Relaxed structures from a DFT study of one Kr atom in amorphous SiO2

They can include metastable forms, forms that only their symmetry keeps from distorting, and reference structures, such as a clean host or a free molecule. Many lattices were held, and may come from another functional. Learned potentials proposed many of the starting structures, and made any amorphous part.

A cell of the film with one added Kr (1 Kr, 72 O and 36 Si atoms), relaxed in r2SCAN+rVV10:
109
Lattice="11.7281 0.0129 -0.0083 0.0129 11.4017 0.174 -0.0083 0.174 11.5722" pbc="T T T"
O 2.544 0.438 0.228
Si 3.431 1.779 0.202
Si 11.525 8.737 0.262
Si 2.445 10.217 0.265
O 3.659 5.231 0.354
Si 5.259 5.364 0.469
O 0.877 9.888 0.556
O 8.77 6.463 0.927
O 7.864 11.188 0.95
O 11.381 3.239 1.151
O 3.295 9.409 1.397
O 3.798 2.425 1.647
O 10.912 7.997 1.577
O 5.931 9.421 1.556
Si 7.398 10.001 1.943
Si 9.403 7.511 1.989
O 5.46 5.599 2.06
O 8.451 8.802 2.069
Si 4.554 9.827 2.319
O 4.441 11.414 2.456
Si 0.085 3.649 2.658
Si 4.545 1.516 2.764
O 6.132 1.81 2.922
O 1.623 3.251 2.895
O 11.651 5.257 2.986
O 8.705 1.438 3.448
O 9.512 6.73 3.406
O 7.229 10.71 3.388
Si 4.912 5.567 3.594
Si 7.224 0.846 3.668
O 10.845 2.861 3.658
O 3.868 4.36 3.849
O 4.569 9.313 3.838
Si 2.768 3.189 4.043
O 3.651 1.816 4.077
O 8.362 3.921 4.121
Si 10.833 6.088 4.112
O 4.124 6.857 4.157
Si 9.385 2.661 4.266
O 6.273 5.534 4.461
O 11.557 7.359 4.835
Si 4.162 8.248 4.968
O 6.824 0.834 5.226
Si 7.315 4.573 5.188
O 10.505 5.063 5.345
O 1.935 3.183 5.42
O 2.689 8.632 5.529
O 9.49 2.31 5.84
O 6.412 3.402 5.839
O 9.753 9.064 5.949
Si 10.977 8.03 6.206
O 8.13 5.389 6.334
O 5.156 8.262 6.258
Si 6.417 1.887 6.375
Si 9.704 5.441 6.727
O 4.971 1.489 6.907
Si 1.873 3.596 6.958
O 2.096 5.205 6.958
O 0.489 8.723 6.969
Si 2.103 8.78 7.026
O 9.249 11.302 6.983
Si 9.061 1.444 7.142
O 10.259 6.897 7.124
O 7.275 9.494 7.073
Si 8.87 9.755 7.124
O 7.528 1.754 7.543
O 0.48 3.183 7.645
Si 5.913 8.777 7.599
O 2.581 10.141 7.746
O 3.015 2.915 7.842
O 2.728 7.57 7.931
O 9.97 4.48 7.981
Si 4.253 2.005 8.253
Si 2.181 6.104 8.289
O 9.995 1.915 8.353
Si 10.871 3.256 8.521
O 5.032 9.816 8.5
O 6.26 7.543 8.612
O 9.383 9.215 8.571
O 0.675 6.234 8.87
O 3.73 0.666 8.986
Si 3.613 10.468 8.961
O 5.311 2.896 9.12
Kr 0.351 11.457 9.326
O 3.054 5.336 9.416
O 11.179 3.361 10.104
O 7.942 6.071 10.055
Si 6.881 7.306 10.094
Si 8.944 9.613 10.071
O 8.554 11.192 10.079
Si 0.289 6.379 10.427
O 3.032 9.93 10.386
O 7.677 8.681 10.525
Si 5.925 2.735 10.623
O 10.456 6.186 10.579
O 7.374 2.046 10.661
O 2.704 3.129 10.912
Si 2.634 4.753 10.881
O 0.64 7.862 10.94
Si 8.375 0.865 11.115
O 10.199 9.434 11.06
Si 9.048 5.74 11.185
O 5.781 6.832 11.198
O 4.925 1.625 11.259
O 1.161 5.296 11.256
O 5.914 4.163 11.423
O 9.758 1.611 11.54
Si 10.368 3.115 11.497
O 9.129 4.175 11.563

A cell of the film with one added Kr (1 Kr, 72 O and 36 Si atoms), relaxed in r2SCAN+rVV10:
109
Lattice="11.5768 0.2785 -0.1733 0.2785 11.6497 -0.3982 -0.1733 -0.3982 12.0152" pbc="T T T"
O 3.823 11.718 -0.446
O 2.866 7.264 -0.094
O 5.153 8.756 -0.086
Si 1.258 6.983 -0.009
Si 5.27 3.158 0.105
O 0.337 8.328 0.085
Si 11.195 0.366 0.22
Si 0.299 3.058 0.574
Si 3.833 8.293 0.734
Kr 7.644 11.114 0.732
O 11.514 1.82 0.841
O 4.249 4.197 0.839
O 2.911 9.642 0.798
O 10.891 10.873 0.802
O 9.448 8.504 0.952
Si 10.9 9.27 1.004
O 1.797 3.341 1.091
O 10.856 4.372 1.075
O 5.739 2.097 1.252
O 1.046 6.293 1.42
Si 3.093 3.791 1.918
O 7.102 7.504 1.983
O 9.327 6.143 2.147
Si 8.71 7.628 2.129
O 4.405 7.671 2.124
Si 10.431 5.025 2.477
O 11.339 9.131 2.565
Si 5.096 1.813 2.737
O 3.654 2.553 2.792
O 2.732 5.004 2.926
Si 1.461 6.007 2.944
Si 5.824 7.881 2.926
O 4.818 0.266 3.147
O 5.959 9.461 3.213
O 9.836 3.835 3.349
O 0.107 5.327 3.521
O 9.042 8.345 3.559
O 6.126 2.519 3.756
O 1.827 7.337 3.771
Si 10.389 9.185 3.887
Si 5.45 10.816 3.898
O 5.882 7.002 4.291
O 9.944 10.68 4.273
O 9.362 1.653 4.565
O 6.644 11.471 4.745
Si 9.463 3.257 4.777
O 4.28 10.399 4.929
O 11.277 8.496 5.044
Si 6.472 3.296 5.12
O 7.991 3.838 5.126
Si 1.286 7.89 5.2
O 5.489 4.563 5.308
Si 9.57 0.377 5.528
O 2.065 9.239 5.598
Si 5.63 6.147 5.652
O 10.541 3.675 5.934
Si 3.243 10.19 6.144
O 1.562 6.687 6.233
O 6.351 2.219 6.326
O 4.242 6.689 6.287
O 10.925 0.607 6.375
Si 6.748 0.657 6.456
O 8.339 0.375 6.603
O 6.832 6.273 6.744
O 2.425 0.013 6.91
Si 2.874 6.348 7.098
Si 10.264 3.909 7.534
O 2.852 4.795 7.456
O 9.036 4.926 7.534
O 3.82 9.534 7.522
O 5.932 0.127 7.743
Si 10.896 1.11 7.916
O 3.233 2.316 7.939
Si 7.848 5.9 7.957
O 9.937 2.416 8.117
Si 2.357 0.985 8.186
O 10.64 11.482 8.341
O 2.769 7.274 8.422
O 7.152 9.543 8.376
O 0.806 1.313 8.488
O 11.451 4.524 8.46
O 8.525 7.284 8.464
Si 3.281 3.777 8.624
Si 6.749 11.077 8.69
Si 3.594 8.601 8.837
O 4.731 4.178 9.188
O 7.136 5.098 9.172
O 5.047 8.095 9.316
Si 8.116 8.6 9.29
O 2.943 0.258 9.491
Si 9.554 11.163 9.487
O 7.824 0.164 9.587
O 9.386 9.543 9.685
O 2.212 3.854 9.828
O 5.625 11.179 9.838
Si 0.648 4.172 10.062
Si 5.915 4.714 10.144
O 2.819 9.292 10.081
O 7.291 8.113 10.608
Si 4.028 0.359 10.667
Si 5.744 7.655 10.705
O 0.572 5.614 10.824
O 5.539 6.071 10.931
O 4.339 1.901 10.973
O 0.053 2.975 10.995
O 9.838 0.237 11.19
O 6.222 3.606 11.306
O 1.072 10.758 11.337
Si 2.547 10.135 11.453

A cell of the film with one added Kr (1 Kr, 72 O and 36 Si atoms), relaxed in r2SCAN+rVV10:
109
Lattice="11.5768 0.2785 -0.1733 0.2785 11.6497 -0.3982 -0.1733 -0.3982 12.0152" pbc="T T T"
O 3.748 11.71 -0.45
O 2.829 7.241 -0.063
O 5.114 8.722 -0.084
Si 1.219 6.97 0.011
Si 5.297 3.137 0.088
O 0.293 8.31 0.118
Si 11.194 0.37 0.21
Si 0.357 3.044 0.582
Si 3.798 8.279 0.746
O 2.872 9.626 0.781
O 10.866 10.897 0.798
O 4.319 4.193 0.858
O 0.052 1.511 1.007
O 9.384 8.589 0.961
Si 10.862 9.298 1.014
O 1.852 3.356 1.087
O 10.871 4.292 1.115
O 5.785 2.049 1.211
O 1.007 6.241 1.421
Si 3.149 3.79 1.923
O 7.101 7.472 1.963
O 9.405 6.187 2.07
Si 8.707 7.638 2.114
O 4.393 7.669 2.135
Si 10.436 5.021 2.476
O 11.303 9.159 2.573
Si 5.158 1.801 2.71
O 3.717 2.547 2.787
O 2.763 5.003 2.921
Si 1.464 5.972 2.937
Si 5.83 7.871 2.907
O 4.885 0.258 3.132
O 5.972 9.451 3.187
O 9.73 3.917 3.381
O 0.129 5.268 3.534
O 9.027 8.318 3.566
O 6.199 2.524 3.712
O 1.812 7.329 3.727
Si 10.366 9.169 3.907
Si 5.464 10.798 3.888
O 5.921 7.003 4.274
O 9.907 10.649 4.342
O 9.453 1.643 4.537
Si 9.478 3.247 4.798
O 6.652 11.413 4.771
O 4.268 10.403 4.902
O 11.28 8.449 5.025
Si 6.468 3.267 5.117
Si 1.296 7.874 5.167
O 8.003 3.735 5.255
O 5.529 4.569 5.268
Si 9.561 0.383 5.542
Si 5.683 6.145 5.63
O 2.056 9.237 5.551
O 10.569 3.686 5.935
Si 3.23 10.181 6.119
O 1.63 6.674 6.188
O 6.207 2.184 6.292
O 4.296 6.68 6.262
O 10.896 0.587 6.424
Si 6.702 0.654 6.459
O 8.308 0.47 6.591
O 6.883 6.279 6.723
O 2.4 -0.005 6.908
Si 2.932 6.317 7.061
O 2.891 4.759 7.398
Si 10.294 3.942 7.531
O 9.117 5.022 7.544
O 3.8 9.506 7.493
O 5.903 0.131 7.76
O 3.202 2.294 7.945
Si 10.855 1.128 7.95
Si 7.878 5.936 7.963
O 9.927 2.462 8.123
Si 2.326 0.964 8.187
Kr 11.555 8.417 8.292
O 2.862 7.201 8.412
O 7.141 9.586 8.413
O 10.554 11.536 8.397
O 0.78 1.294 8.511
O 11.501 4.518 8.453
O 8.486 7.336 8.518
Si 3.295 3.766 8.598
Si 6.711 11.112 8.724
Si 3.611 8.576 8.817
O 4.762 4.144 9.138
O 7.163 5.083 9.143
O 5.073 8.119 9.315
Si 8.075 8.646 9.357
O 2.919 0.236 9.487
O 7.757 0.244 9.636
Si 9.48 11.244 9.561
O 2.25 3.906 9.819
O 9.287 9.635 9.818
O 5.587 11.184 9.871
Si 0.679 4.18 10.064
Si 5.931 4.693 10.105
O 2.815 9.254 10.06
Si 3.981 0.357 10.681
Si 5.725 7.641 10.712
O 7.262 8.132 10.667
O 0.551 5.618 10.824
O 5.537 6.048 10.889
O 4.295 1.901 10.988
O 0.103 2.979 11.006
O 9.8 0.329 11.245
O 6.236 3.575 11.261
O 1.011 10.687 11.273
Si 2.503 10.101 11.422

A cell of the film with one added Kr (1 Kr, 72 O and 36 Si atoms), relaxed in r2SCAN+rVV10:
109
Lattice="11.5768 0.2785 -0.1733 0.2785 11.6497 -0.3982 -0.1733 -0.3982 12.0152" pbc="T T T"
O 2.834 7.322 -0.069
O 5.136 8.795 -0.056
O 3.521 0.117 -0.024
Si 1.225 7.038 0.019
Si 5.292 3.178 0.121
O 0.284 8.37 0.122
Si 11.164 0.416 0.229
Si 0.298 3.105 0.593
O 11.488 1.871 0.838
Si 3.812 8.339 0.761
O 2.895 9.691 0.824
O 10.831 10.938 0.811
O 4.268 4.215 0.858
O 9.369 8.624 0.985
Si 10.846 9.338 1.025
O 1.803 3.361 1.11
O 10.86 4.409 1.112
O 5.776 2.103 1.255
O 1.033 6.328 1.442
Si 3.103 3.816 1.931
O 7.085 7.515 2.017
O 9.367 6.235 2.129
O 4.384 7.713 2.15
Si 8.689 7.692 2.154
Si 10.426 5.087 2.499
O 11.303 9.187 2.579
Si 5.126 1.843 2.743
O 3.681 2.58 2.799
O 2.734 5.034 2.933
Si 5.807 7.913 2.949
Si 1.461 6.038 2.961
O 4.858 0.297 3.157
O 5.965 9.494 3.22
O 9.768 3.935 3.377
O 0.113 5.354 3.55
O 9.023 8.387 3.596
Kr 1.301 0.295 3.708
O 6.144 2.569 3.762
O 1.821 7.376 3.781
Si 10.37 9.235 3.915
Si 5.466 10.846 3.915
O 5.858 7.046 4.32
O 9.918 10.726 4.309
O 9.378 1.708 4.563
Si 9.449 3.312 4.801
O 6.661 11.491 4.768
O 4.296 10.435 4.952
Si 6.451 3.332 5.144
O 11.28 8.551 5.058
O 7.975 3.855 5.199
Si 1.286 7.933 5.211
O 5.474 4.605 5.324
Si 9.561 0.44 5.542
O 2.08 9.272 5.617
Si 5.618 6.186 5.679
O 10.538 3.726 5.949
O 1.556 6.726 6.243
Si 3.255 10.228 6.165
O 6.282 2.246 6.336
O 4.236 6.73 6.324
O 10.916 0.661 6.391
Si 6.73 0.699 6.475
O 8.33 0.469 6.618
O 6.827 6.308 6.763
O 2.437 0.052 6.933
Si 2.861 6.393 7.123
O 2.843 4.84 7.486
O 3.823 9.574 7.548
Si 10.268 3.96 7.551
O 9.043 4.981 7.557
O 5.914 0.156 7.758
Si 10.89 1.157 7.933
O 3.223 2.363 7.972
Si 7.842 5.939 7.979
O 9.941 2.47 8.139
Si 2.356 1.025 8.209
O 10.624 11.526 8.348
O 2.743 7.325 8.442
O 7.134 9.575 8.39
O 0.803 1.346 8.508
O 11.457 4.574 8.474
O 8.507 7.324 8.498
Si 3.274 3.826 8.655
Si 6.729 11.109 8.706
Si 3.581 8.643 8.863
O 4.724 4.226 9.22
O 7.133 5.128 9.188
O 5.027 8.121 9.348
Si 8.1 8.645 9.314
O 2.939 0.296 9.512
Si 9.537 11.208 9.492
O 7.805 0.203 9.591
O 9.371 9.589 9.697
O 2.208 3.914 9.861
O 5.615 11.204 9.865
Si 0.641 4.232 10.084
O 2.805 9.339 10.105
Si 5.917 4.753 10.17
O 7.275 8.18 10.639
Si 4.021 0.392 10.691
Si 5.734 7.698 10.737
O 0.549 5.675 10.842
O 4.35 1.932 10.99
O 0.047 3.037 11.018
O 5.556 6.11 10.966
O 9.815 0.291 11.192
O 6.235 3.637 11.322
O 1.044 10.791 11.365
Si 2.526 10.181 11.478

A cell of the film with one added Kr (1 Kr, 72 O and 36 Si atoms), relaxed in r2SCAN+rVV10:
109
Lattice="11.5768 0.2785 -0.1733 0.2785 11.6497 -0.3982 -0.1733 -0.3982 12.0152" pbc="T T T"
O 3.92 11.687 -0.449
O 2.901 7.295 -0.112
O 5.178 8.832 -0.05
Si 1.293 7.003 -0.042
O 0.351 8.337 -0.027
Si 11.183 0.384 0.147
Si 5.304 3.086 0.122
Si 0.238 3.047 0.63
O 10.763 10.87 0.621
O 4.21 4.083 0.801
Si 3.865 8.305 0.752
O 2.931 9.646 0.835
O 11.377 1.819 0.854
O 9.434 8.507 0.851
Si 10.881 9.279 0.854
O 1.753 3.253 1.136
O 10.861 4.4 1.156
O 5.784 2.035 1.272
O 1.088 6.334 1.401
Si 3.078 3.712 1.911
O 7.151 7.473 2.021
O 4.448 7.636 2.119
Si 8.753 7.693 2.105
O 9.423 6.239 2.212
O 11.416 9.188 2.387
Si 10.496 5.101 2.549
Si 5.111 1.764 2.744
O 3.655 2.481 2.785
O 2.777 4.976 2.876
Si 1.55 6.034 2.909
Si 5.856 7.829 2.949
O 4.87 0.208 3.13
O 6.004 9.406 3.23
O 9.123 8.54 3.449
O 9.896 3.958 3.467
O 0.209 5.386 3.54
O 1.958 7.367 3.716
Si 10.511 9.337 3.727
O 6.097 2.501 3.782
Si 5.556 10.79 3.891
O 10.077 10.835 4.085
O 5.89 6.939 4.317
O 9.333 1.733 4.554
O 6.793 11.469 4.652
Si 9.428 3.321 4.835
O 11.45 8.733 4.886
O 4.452 10.43 5.005
Si 6.451 3.271 5.146
O 7.939 3.891 5.112
Si 1.407 7.958 5.127
O 5.434 4.508 5.369
Si 9.643 0.439 5.456
O 2.262 9.231 5.584
Si 5.603 6.097 5.689
Kr 9.68 6.634 5.679
O 10.447 3.642 6.066
O 1.552 6.736 6.177
Si 3.385 10.206 6.182
O 11.002 0.663 6.3
O 6.423 2.165 6.334
O 4.214 6.665 6.297
Si 6.847 0.603 6.41
O 8.439 0.331 6.558
O 6.775 6.204 6.817
O 2.521 0.02 6.913
Si 2.828 6.377 7.099
O 2.773 4.839 7.529
O 3.917 9.555 7.579
O 6.011 0.002 7.656
Si 10.152 3.779 7.667
O 8.805 4.629 7.756
Si 10.956 1.003 7.885
O 3.235 2.346 7.956
Si 7.764 5.807 8.048
Si 2.411 0.977 8.199
O 9.965 2.256 8.211
O 10.7 11.288 8.177
O 7.192 9.414 8.341
O 2.721 7.341 8.395
O 0.845 1.216 8.511
O 11.317 4.499 8.54
O 8.548 7.151 8.524
Si 6.805 10.962 8.618
Si 3.213 3.795 8.675
Si 3.608 8.605 8.868
O 4.607 4.237 9.339
O 6.979 5.19 9.301
Si 8.146 8.503 9.299
O 5.025 8.018 9.367
Si 9.629 11.056 9.367
O 7.892 0.048 9.484
O 3.019 0.245 9.488
O 9.426 9.452 9.664
O 2.11 3.757 9.843
O 5.694 11.086 9.779
Si 0.572 4.146 10.106
O 2.828 9.304 10.108
Si 5.808 4.754 10.286
Si 4.125 0.292 10.644
O 7.296 8.086 10.626
O 0.591 5.608 10.823
Si 5.744 7.656 10.768
O 4.484 1.823 10.937
O 9.965 0.245 10.978
O -0.033 2.98 11.06
O 5.48 6.097 11.121
O 6.222 3.621 11.383
O 1.144 10.825 11.419
Si 2.596 10.148 11.491

A cell of the film with one added Kr (1 Kr, 72 O and 36 Si atoms), relaxed in r2SCAN+rVV10:
109
Lattice="11.4081 0.2231 0.1478 0.2229 12.0445 -0.0939 0.1478 -0.094 12.0392" pbc="T T T"
O 3.112 10.219 0.082
Si 1.764 9.323 0.191
Si 6.131 0.24 0.405
O 10.657 7.314 0.351
O 7.46 11.135 0.423
O 2.207 7.838 0.599
O 2.989 0.734 0.714
Si 7.956 9.629 0.711
O 9.572 9.752 0.667
O 8.228 3.854 0.787
Si 1.985 6.348 1.176
O 0.741 9.837 1.331
O 10.712 1.43 1.463
O 5.385 0.454 1.818
Si 10.57 6.992 1.935
Si 10.607 9.874 1.926
Si 3.808 0.742 2.11
Si 8.241 4.764 2.127
O 0.63 6.145 2.072
O 3.143 5.905 2.19
O 9.36 5.946 2.171
O 7.616 9.133 2.217
O 6.746 5.391 2.252
O 10.434 8.43 2.698
O 10.291 11.209 2.788
Si 10.142 0.794 2.861
O 3.792 2.1 2.996
O 3.607 11.532 2.962
O 8.585 1.268 3.057
O 5.734 7.637 3.218
O 8.543 3.82 3.402
Si 6.057 6.077 3.544
Si 6.694 8.91 3.527
O 5.877 10.268 3.717
Si 3.171 5.827 3.796
Si 7.883 2.446 3.941
O 6.269 2.613 3.878
O 11.127 1.336 4.037
O 4.705 5.403 4.091
Si 4.658 11.193 4.169
Si 4.792 2.101 4.311
O 2.764 7.294 4.384
O 2.26 4.686 4.497
O 4.984 0.569 4.821
O 7.116 5.959 4.757
O 7.481 8.536 4.915
O 0.319 7.209 5.321
O 3.843 10.421 5.295
Si 0.405 1.152 5.372
O 8.264 2.15 5.472
O 4.009 2.926 5.456
O 1.54 11.879 5.486
O 1.354 2.465 5.576
Si 1.829 7.719 5.637
Si 2.531 3.584 5.669
Si 7.627 7.128 5.744
O 1.681 9.293 5.936
O 9.18 6.815 6.004
Si 2.463 10.688 6.07
O 9.996 3.874 6.514
O 10.559 1.358 6.581
Si 10.613 7.196 6.6
Si 9.309 2.402 6.652
O 2.428 7.029 6.963
O 2.575 4.378 7.097
O 6.757 7.051 7.114
O 11.172 5.971 7.525
O 10.421 8.556 7.472
O 2.949 11.085 7.562
Kr 7.003 11.147 7.582
Si 10.52 4.553 7.895
Si 2.935 5.787 7.851
O 8.437 2.447 8.037
O 4.526 5.959 8.068
O 6.726 4.587 8.163
Si 6.112 6.094 8.271
O 1.799 1.392 8.518
O 11.454 3.489 8.658
O 9.219 4.81 8.831
Si 2.247 11.876 8.762
Si 7.949 3.785 8.853
Si 9.939 8.647 9.003
O 0.801 11.209 8.966
O 8.384 8.267 9.186
O 2.209 5.918 9.296
Si 1.051 2.456 9.478
O 10.164 10.079 9.679
O 6.442 6.719 9.761
O 10.822 7.572 9.817
O 2.115 3.491 10.093
O 3.091 11.807 10.118
Si 11.504 10.668 10.338
O 7.534 3.412 10.354
Si 7.727 7.451 10.43
Si 1.649 4.982 10.484
O 0.412 1.76 10.798
O 11.414 5.27 10.765
O 1.115 9.341 10.813
O 8.81 6.348 10.988
Si 10.429 6.543 10.981
O 5.363 11.649 11.317
O 9.329 1.793 11.383
Si 3.761 11.549 11.534
O 11.112 11.701 11.498
Si 8.016 2.659 11.693
O 7.473 8.494 11.661
Si 10.742 1.228 11.883
O 2.241 5.299 11.933
O 6.865 1.595 12.069

A cell of the film with one added Kr (1 Kr, 72 O and 36 Si atoms), relaxed in r2SCAN+rVV10:
109
Lattice="11.4081 0.2231 0.1478 0.2229 12.0445 -0.0939 0.1478 -0.094 12.0392" pbc="T T T"
O 3.101 10.226 0.084
Si 1.751 9.335 0.195
Si 6.123 0.249 0.412
O 10.646 7.322 0.358
O 7.45 11.143 0.432
O 2.19 7.848 0.603
O 2.979 0.74 0.721
Si 7.945 9.636 0.72
O 9.561 9.759 0.672
O 8.211 3.87 0.791
Si 1.971 6.359 1.183
O 0.729 9.851 1.334
O 10.701 1.438 1.468
O 5.376 0.466 1.824
Si 10.556 7.002 1.942
Si 10.596 9.885 1.93
Si 3.799 0.747 2.116
Si 8.223 4.779 2.131
O 0.616 6.153 2.079
O 3.13 5.922 2.198
O 9.344 5.959 2.178
O 7.605 9.143 2.226
O 6.728 5.405 2.258
O 10.426 8.441 2.705
O 10.278 11.218 2.793
Si 10.13 0.804 2.867
O 3.777 2.104 3.004
O 3.6 11.534 2.965
O 8.573 1.279 3.064
O 5.721 7.65 3.23
O 8.526 3.832 3.404
Si 6.686 8.92 3.537
Si 6.041 6.089 3.552
O 5.873 10.279 3.735
Si 3.156 5.842 3.805
Si 7.87 2.458 3.946
O 6.254 2.616 3.885
O 11.117 1.346 4.042
O 4.689 5.417 4.1
Si 4.647 11.199 4.179
Si 4.776 2.108 4.32
O 2.749 7.308 4.394
O 2.244 4.7 4.504
O 4.962 0.577 4.835
O 7.101 5.964 4.765
O 7.48 8.539 4.919
O 0.306 7.216 5.331
O 3.825 10.421 5.297
Si 0.392 1.163 5.378
O 8.252 2.168 5.477
O 3.995 2.939 5.461
O 1.53 11.892 5.493
O 1.341 2.477 5.582
Si 1.815 7.731 5.648
Si 2.517 3.597 5.675
Si 7.619 7.131 5.75
O 1.662 9.305 5.949
O 9.17 6.809 6.009
Si 2.45 10.698 6.077
O 9.988 3.883 6.525
O 10.545 1.366 6.585
Si 10.6 7.198 6.609
Si 9.297 2.412 6.659
O 2.418 7.043 6.973
O 2.563 4.391 7.104
O 6.75 7.061 7.121
Kr 7.398 11.221 7.233
O 11.164 5.978 7.538
O 10.399 8.559 7.476
O 2.943 11.096 7.566
Si 10.511 4.56 7.908
Si 2.925 5.799 7.859
O 8.425 2.458 8.044
O 4.517 5.97 8.073
O 6.717 4.598 8.167
Si 6.102 6.105 8.277
O 1.796 1.405 8.524
O 11.443 3.494 8.669
O 9.21 4.817 8.842
Si 2.243 11.888 8.767
Si 7.938 3.796 8.86
Si 9.924 8.656 9.009
O 0.796 11.224 8.971
O 8.369 8.281 9.2
O 2.201 5.93 9.305
Si 1.046 2.464 9.486
O 10.156 10.091 9.675
O 6.431 6.728 9.768
O 10.809 7.584 9.826
O 2.107 3.502 10.101
O 3.085 11.819 10.124
Si 11.493 10.681 10.339
O 7.517 3.42 10.359
Si 7.715 7.458 10.441
Si 1.639 4.993 10.492
O 0.412 1.764 10.807
O 11.404 5.281 10.77
O 1.103 9.354 10.816
O 8.799 6.357 10.997
Si 10.418 6.553 10.988
O 5.355 11.658 11.325
O 9.326 1.818 11.386
Si 3.753 11.557 11.539
O 11.092 11.712 11.499
Si 8.006 2.673 11.698
O 7.458 8.5 11.672
Si 10.733 1.239 11.888
O 2.228 5.308 11.942
O 6.862 1.602 12.076

A cell of the film with one added Kr (1 Kr, 72 O and 36 Si atoms), relaxed in r2SCAN+rVV10:
109
Lattice="11.4081 0.2231 0.1478 0.2229 12.0445 -0.0939 0.1478 -0.094 12.0392" pbc="T T T"
O 3.096 10.2 0.092
Si 1.746 9.308 0.201
Si 6.115 0.224 0.42
O 10.639 7.297 0.364
O 7.445 11.12 0.435
O 2.185 7.821 0.606
O 2.972 0.713 0.73
Si 7.939 9.613 0.724
O 9.555 9.734 0.678
O 8.208 3.845 0.797
Si 1.965 6.333 1.188
O 0.724 9.822 1.342
O 10.693 1.417 1.476
O 5.37 0.435 1.833
Si 10.551 6.977 1.949
Si 10.59 9.859 1.937
Si 3.793 0.721 2.125
Si 8.221 4.752 2.138
O 0.612 6.13 2.085
O 3.125 5.894 2.202
O 9.34 5.933 2.186
O 7.597 9.119 2.23
O 6.725 5.378 2.265
O 10.418 8.416 2.712
O 10.273 11.194 2.798
Si 10.124 0.779 2.873
O 3.774 2.08 3.009
O 3.593 11.511 2.978
O 8.566 1.252 3.07
O 5.716 7.623 3.236
O 8.524 3.805 3.411
Si 6.679 8.895 3.542
Si 6.038 6.063 3.558
O 5.866 10.253 3.741
Si 3.152 5.814 3.809
O 6.251 2.596 3.891
O 11.111 1.32 4.049
Si 7.865 2.431 3.953
O 4.685 5.389 4.104
Si 4.644 11.177 4.188
Si 4.773 2.085 4.324
O 2.746 7.279 4.399
O 2.24 4.671 4.507
O 4.965 0.554 4.838
O 7.097 5.94 4.771
O 7.473 8.516 4.925
O 0.301 7.19 5.336
O 3.825 10.403 5.311
Si 0.387 1.138 5.384
O 8.247 2.137 5.483
O 3.99 2.913 5.467
O 1.525 11.866 5.499
O 1.336 2.451 5.588
Si 2.512 3.571 5.68
Si 1.81 7.704 5.652
Si 7.612 7.109 5.757
O 1.66 9.279 5.946
O 9.163 6.791 6.019
Si 2.444 10.672 6.083
O 9.979 3.858 6.529
O 10.542 1.343 6.593
Si 10.595 7.177 6.615
Si 9.291 2.387 6.665
O 2.41 7.018 6.98
O 2.556 4.366 7.107
O 6.74 7.036 7.126
O 11.155 5.954 7.544
O 10.4 8.538 7.483
Kr 6.848 10.987 7.515
O 2.93 11.065 7.577
Si 10.503 4.535 7.912
Si 2.918 5.774 7.864
O 8.418 2.43 8.049
O 4.509 5.944 8.079
O 6.71 4.572 8.173
Si 6.095 6.078 8.282
O 1.788 1.377 8.531
O 11.438 3.469 8.672
O 9.202 4.79 8.848
Si 2.232 11.86 8.776
Si 7.931 3.768 8.866
Si 9.919 8.633 9.015
O 0.783 11.202 8.982
O 8.366 8.253 9.2
O 2.194 5.903 9.311
Si 1.037 2.439 9.491
O 10.146 10.066 9.687
O 6.424 6.703 9.773
O 10.803 7.56 9.832
O 2.099 3.476 10.106
O 3.078 11.791 10.13
O 7.51 3.393 10.366
Si 7.709 7.435 10.443
Si 11.484 10.656 10.35
Si 1.632 4.966 10.497
O 0.399 1.741 10.811
O 11.397 5.257 10.774
O 1.095 9.33 10.824
O 8.792 6.333 11
Si 10.411 6.529 10.993
O 5.348 11.635 11.331
O 9.315 1.787 11.394
Si 3.746 11.532 11.547
O 11.086 11.687 11.511
Si 7.998 2.647 11.706
O 7.454 8.478 11.674
Si 10.724 1.214 11.895
O 2.221 5.28 11.947
O 6.852 1.58 12.088
